Relaxed structures: Pm-3m PdCu3(110) on P4/nmm TaMoN(001)

3 cells of PdCu3(110) on 6 of TaMoN(001), with [1-11] along [100]; the film is strained by +2.6% and −3.2% in the plane and +0.5% along its normal. The learned potential PET-MAD placed the film on the substrate, for up to three pairs of terminations. DFT then relaxed up to 6 Å on each side of the interface, with the rest of the substrate held and the rest of the film rigid, and the same atoms of each slab alone.

The interface (45 Cu, 24 Mo, 24 N, 15 Pd and 24 Ta atoms), relaxed in r2SCAN+rVV10:
132
Lattice="6.1437 0 0 0 9.2156 0 0 0 40.32" pbc="T T F"
N 3.069 1.529 6.565
N 6.141 1.529 6.565
N 3.069 4.601 6.565
N 6.141 4.601 6.565
N 3.069 7.673 6.565
N 6.141 7.673 6.565
Ta 1.534 3.066 6.928
Ta 4.606 3.066 6.928
Ta 1.534 6.137 6.928
Ta 4.606 6.137 6.928
Ta 1.534 9.209 6.928
Ta 4.606 9.209 6.928
Mo 3.067 1.532 8.76
Mo 6.139 1.532 8.76
Mo 3.067 4.604 8.76
Mo 6.139 4.604 8.76
Mo 3.067 7.676 8.76
Mo 6.139 7.676 8.76
Mo 1.53 3.068 10.245
Mo 4.602 3.068 10.245
Mo 1.53 6.14 10.245
Mo 4.602 6.14 10.245
Mo 1.53 9.212 10.245
Mo 4.602 9.212 10.245
Ta 0 1.536 12.081
Ta 3.072 1.536 12.081
Ta 0 4.608 12.081
Ta 3.072 4.608 12.081
Ta 0 7.68 12.081
Ta 3.072 7.68 12.081
N 1.536 0 12.419
N 4.608 0 12.419
N 1.536 3.072 12.419
N 4.608 3.072 12.419
N 1.536 6.144 12.419
N 4.608 6.144 12.419
N 0 1.536 14.336
N 3.072 1.536 14.336
N 0 4.608 14.336
N 3.072 4.608 14.336
N 0 7.68 14.336
N 3.072 7.68 14.336
Ta 1.536 0 14.674
Ta 4.608 0 14.674
Ta 1.536 3.072 14.674
Ta 4.608 3.072 14.674
Ta 1.536 6.144 14.674
Ta 4.608 6.144 14.674
Mo 3.068 1.543 16.523
Mo 6.141 1.544 16.524
Mo 3.069 4.613 16.52
Mo 6.135 4.613 16.519
Mo 3.07 7.69 16.519
Mo 6.14 7.689 16.517
Mo 1.527 0.009 18.002
Mo 4.609 0.012 17.997
Mo 1.535 3.087 17.992
Mo 4.596 3.085 18.012
Mo 1.525 6.158 17.969
Mo 4.604 6.158 17.99
Ta 3.055 1.535 19.902
Ta 6.142 1.573 19.901
Ta 0.016 4.629 19.906
Ta 3.074 4.651 19.927
Ta 3.05 7.699 19.881
Ta 6.113 7.696 19.946
N 1.519 6.168 20.089
N 1.543 0.02 20.2
N 4.582 0.015 20.151
N 1.518 3.068 20.157
N 4.607 3.095 20.194
N 4.608 6.158 20.172
Cu 3.956 2.554 22.235
Cu 1.682 8.44 22.239
Pd 1.71 3.767 22.265
Pd 3.772 6.778 22.304
Pd 5.702 0.675 22.361
Cu 5.788 5.224 22.483
Cu 1.703 1.458 23.507
Cu 1.701 6.086 23.572
Cu 5.802 7.578 23.55
Cu 3.703 9.101 23.579
Cu 5.857 2.989 23.661
Cu 3.708 4.564 23.661
Pd 3.724 2.216 24.805
Pd 1.668 8.381 24.841
Cu 5.787 0.711 24.893
Cu 1.697 3.793 24.869
Pd 5.783 5.319 24.942
Cu 3.732 6.867 24.872
Cu 1.685 1.485 26.155
Cu 5.76 2.999 26.191
Cu 3.728 4.532 26.192
Cu 1.689 6.093 26.187
Cu 5.775 7.634 26.169
Cu 3.714 9.162 26.173
Pd 5.775 0.706 27.461
Cu 3.727 2.241 27.461
Pd 1.679 3.777 27.461
Cu 5.775 5.313 27.461
Pd 3.727 6.849 27.461
Cu 1.679 8.385 27.461
Cu 1.679 1.474 28.764
Cu 5.775 3.009 28.764
Cu 3.727 4.545 28.764
Cu 1.679 6.081 28.764
Cu 5.775 7.617 28.764
Cu 3.727 9.153 28.764
Cu 5.775 0.704 30.047
Pd 3.728 2.24 30.036
Cu 1.679 3.776 30.047
Pd 5.776 5.312 30.036
Cu 3.727 6.847 30.047
Pd 1.68 8.384 30.036
Cu 1.674 1.472 31.313
Cu 5.779 3.01 31.315
Cu 3.722 4.544 31.313
Cu 1.683 6.082 31.315
Cu 5.77 7.616 31.313
Cu 3.731 9.154 31.315
Pd 5.774 0.704 32.669
Cu 3.725 2.24 32.65
Pd 1.678 3.776 32.669
Cu 5.773 5.311 32.65
Pd 3.726 6.848 32.669
Cu 1.677 8.383 32.65
Cu 1.725 1.461 33.784
Cu 5.723 3.018 33.784
Cu 3.773 4.533 33.784
Cu 1.627 6.09 33.784
Cu 5.821 7.605 33.784
Cu 3.675 9.162 33.784

The strained slab of Pm-3m PdCu3(110) alone (45 Cu and 15 Pd atoms), relaxed in r2SCAN+rVV10:
60
Lattice="6.1437 0 0 0 9.2156 0 0 0 25.6" pbc="T T F"
Pd 5.748 0.776 7.064
Pd 1.652 3.849 7.064
Pd 3.699 6.92 7.064
Cu 3.7 2.312 7.151
Cu 5.748 5.385 7.152
Cu 1.651 8.454 7.151
Cu 3.705 0.009 8.32
Cu 1.645 1.546 8.321
Cu 5.754 3.08 8.321
Cu 3.693 4.617 8.32
Cu 1.658 6.152 8.322
Cu 5.74 7.689 8.321
Cu 5.747 0.777 9.606
Pd 3.699 2.313 9.644
Cu 1.651 3.849 9.606
Pd 5.747 5.385 9.644
Cu 3.699 6.921 9.606
Pd 1.651 8.457 9.644
Cu 3.701 0.007 10.927
Cu 1.649 1.548 10.926
Cu 5.749 3.079 10.927
Cu 3.697 4.62 10.926
Cu 1.653 6.151 10.927
Cu 5.745 7.692 10.926
Pd 5.748 0.777 12.207
Cu 3.7 2.313 12.207
Pd 1.652 3.849 12.207
Cu 5.748 5.385 12.207
Pd 3.7 6.921 12.207
Cu 1.652 8.457 12.207
Cu 3.7 0.009 13.51
Cu 1.652 1.545 13.51
Cu 5.748 3.081 13.51
Cu 3.7 4.617 13.51
Cu 1.652 6.153 13.51
Cu 5.748 7.689 13.51
Cu 5.748 0.775 14.792
Pd 3.702 2.311 14.782
Cu 1.653 3.847 14.792
Pd 5.75 5.383 14.782
Cu 3.7 6.919 14.792
Pd 1.654 8.455 14.782
Cu 3.704 0.01 16.06
Cu 1.647 1.543 16.059
Cu 5.752 3.082 16.06
Cu 3.695 4.615 16.059
Cu 1.656 6.153 16.06
Cu 5.743 7.687 16.059
Pd 5.747 0.776 17.414
Cu 3.699 2.311 17.395
Pd 1.651 3.848 17.414
Cu 5.746 5.383 17.395
Pd 3.699 6.92 17.414
Cu 1.651 8.455 17.395
Cu 3.648 0.017 18.53
Cu 1.699 1.533 18.529
Cu 5.696 3.089 18.53
Cu 3.746 4.605 18.529
Cu 1.6 6.161 18.53
Cu 5.794 7.676 18.529

The interface (45 Cu, 24 Mo, 24 N, 15 Pd and 24 Ta atoms), relaxed in r2SCAN+rVV10:
132
Lattice="6.1437 0 0 0 9.2156 0 0 0 40.32" pbc="T T F"
N 3.069 1.529 6.568
N 6.141 1.529 6.568
N 3.069 4.601 6.568
N 6.141 4.601 6.568
N 3.069 7.673 6.568
N 6.141 7.673 6.568
Ta 1.534 3.066 6.932
Ta 4.606 3.066 6.932
Ta 1.534 6.137 6.932
Ta 4.606 6.137 6.932
Ta 1.534 9.209 6.932
Ta 4.606 9.209 6.932
Mo 3.067 1.532 8.763
Mo 6.139 1.532 8.763
Mo 3.067 4.604 8.763
Mo 6.139 4.604 8.763
Mo 3.067 7.676 8.763
Mo 6.139 7.676 8.763
Mo 1.53 3.068 10.249
Mo 4.602 3.068 10.249
Mo 1.53 6.14 10.249
Mo 4.602 6.14 10.249
Mo 1.53 9.212 10.249
Mo 4.602 9.212 10.249
Ta 0 1.536 12.084
Ta 3.072 1.536 12.084
Ta 0 4.608 12.084
Ta 3.072 4.608 12.084
Ta 0 7.68 12.084
Ta 3.072 7.68 12.084
N 1.536 0 12.422
N 4.608 0 12.422
N 1.536 3.072 12.422
N 4.608 3.072 12.422
N 1.536 6.144 12.422
N 4.608 6.144 12.422
N 0 1.536 14.339
N 3.072 1.536 14.339
N 0 4.608 14.339
N 3.072 4.608 14.339
N 0 7.68 14.339
N 3.072 7.68 14.339
Ta 1.536 0 14.677
Ta 4.608 0 14.677
Ta 1.536 3.072 14.677
Ta 4.608 3.072 14.677
Ta 1.536 6.144 14.677
Ta 4.608 6.144 14.677
Mo 3.067 1.532 16.524
Mo 6.142 1.532 16.525
Mo 3.071 4.608 16.517
Mo 6.142 4.609 16.522
Mo 3.073 7.684 16.524
Mo 6.142 7.684 16.526
Mo 4.61 0.002 18.012
Mo 1.541 3.072 17.994
Mo 4.598 3.071 17.976
Mo 1.541 6.145 17.977
Mo 4.598 6.143 17.996
Mo 1.529 9.214 18.012
Ta 3.089 1.532 19.928
Ta 0.024 1.561 19.937
Ta 6.14 4.608 19.867
Ta 3.049 7.686 19.929
Ta 6.115 7.655 19.934
Ta 3.065 4.606 19.983
N 4.613 3.074 20.096
N 1.524 6.143 20.1
N 1.533 0.001 20.186
N 4.603 -0.001 20.185
N 1.529 3.077 20.164
N 4.606 6.139 20.169
Cu 4.958 0.735 22.202
Cu 0.956 3.835 22.239
Cu 5.103 5.441 22.213
Cu 1.105 8.53 22.208
Cu 3.091 2.303 22.441
Cu 2.969 6.967 22.45
Pd 0.93 1.543 23.435
Cu 5.104 3.141 23.447
Pd 3.031 4.635 23.439
Cu 0.953 6.129 23.447
Pd 5.128 7.726 23.44
Cu 3.031 0.03 23.513
Cu 5.061 0.822 24.763
Cu 2.989 2.337 24.844
Cu 0.987 3.871 24.774
Cu 5.072 5.4 24.766
Cu 3.068 6.936 24.848
Cu 0.997 8.451 24.764
Pd 3.028 0.03 26.093
Cu 0.964 1.552 26.064
Pd 5.076 3.106 26.075
Cu 3.028 4.638 26.063
Pd 0.979 6.168 26.074
Cu 5.091 7.723 26.066
Cu 5.075 0.798 27.364
Cu 3.027 2.334 27.364
Cu 0.979 3.87 27.364
Cu 5.075 5.406 27.364
Cu 3.027 6.942 27.364
Cu 0.979 8.478 27.364
Cu 3.027 0.03 28.667
Pd 0.979 1.566 28.667
Cu 5.075 3.102 28.667
Pd 3.027 4.638 28.667
Cu 0.979 6.174 28.667
Pd 5.075 7.71 28.667
Cu 5.075 0.798 29.94
Cu 3.027 2.332 29.937
Cu 0.979 3.87 29.94
Cu 5.075 5.404 29.937
Cu 3.027 6.942 29.94
Cu 0.98 8.476 29.937
Pd 3.027 0.03 31.221
Cu 0.977 1.564 31.239
Pd 5.075 3.102 31.221
Cu 3.025 4.636 31.239
Pd 0.979 6.174 31.221
Cu 5.073 7.708 31.239
Cu 5.081 0.797 32.544
Cu 3.021 2.332 32.543
Cu 0.986 3.869 32.544
Cu 5.069 5.404 32.543
Cu 3.033 6.94 32.544
Cu 0.973 8.476 32.543
Cu 3.026 0.027 33.722
Cu 5.074 3.099 33.722
Cu 0.978 6.17 33.722
Pd 0.98 1.564 33.796
Pd 3.028 4.636 33.796
Pd 5.076 7.708 33.796

The strained slab of Pm-3m PdCu3(110) alone (45 Cu and 15 Pd atoms), relaxed in r2SCAN+rVV10:
60
Lattice="6.1437 0 0 0 9.2156 0 0 0 25.6" pbc="T T F"
Cu 2.97 6.951 7.05
Cu 5.018 0.808 7.05
Cu 3.071 2.316 7.05
Cu 0.922 3.88 7.05
Cu 5.118 5.387 7.051
Cu 1.023 8.46 7.051
Cu 3.02 0.026 8.183
Pd 0.972 1.562 8.178
Cu 5.068 3.098 8.183
Pd 3.02 4.634 8.178
Cu 0.972 6.17 8.183
Pd 5.068 7.706 8.177
Cu 5.072 0.795 9.522
Cu 3.013 2.332 9.522
Cu 0.976 3.867 9.522
Cu 5.061 5.405 9.522
Cu 3.024 6.939 9.521
Cu 0.965 8.476 9.522
Pd 3.018 0.029 10.808
Cu 0.97 1.565 10.804
Pd 5.066 3.101 10.808
Cu 3.018 4.637 10.804
Pd 0.97 6.173 10.808
Cu 5.066 7.709 10.804
Cu 5.065 0.799 12.093
Cu 3.017 2.335 12.093
Cu 0.969 3.871 12.093
Cu 5.065 5.407 12.093
Cu 3.017 6.943 12.093
Cu 0.969 8.479 12.093
Cu 3.017 0.031 13.396
Pd 0.969 1.567 13.396
Cu 5.065 3.103 13.396
Pd 3.017 4.639 13.396
Cu 0.969 6.175 13.396
Pd 5.065 7.711 13.396
Cu 5.065 0.799 14.67
Cu 3.017 2.333 14.667
Cu 0.969 3.871 14.67
Cu 5.065 5.405 14.667
Cu 3.017 6.943 14.67
Cu 0.969 8.477 14.667
Pd 3.017 0.031 15.95
Cu 0.966 1.565 15.969
Pd 5.065 3.103 15.95
Cu 3.014 4.637 15.969
Pd 0.969 6.175 15.95
Cu 5.062 7.709 15.969
Cu 5.071 0.798 17.274
Cu 3.011 2.333 17.273
Cu 0.975 3.87 17.274
Cu 5.059 5.405 17.273
Cu 3.023 6.941 17.274
Cu 0.963 8.477 17.273
Cu 3.016 0.028 18.451
Pd 0.97 1.565 18.526
Cu 5.064 3.1 18.451
Pd 3.018 4.637 18.526
Cu 0.968 6.171 18.451
Pd 5.066 7.709 18.526
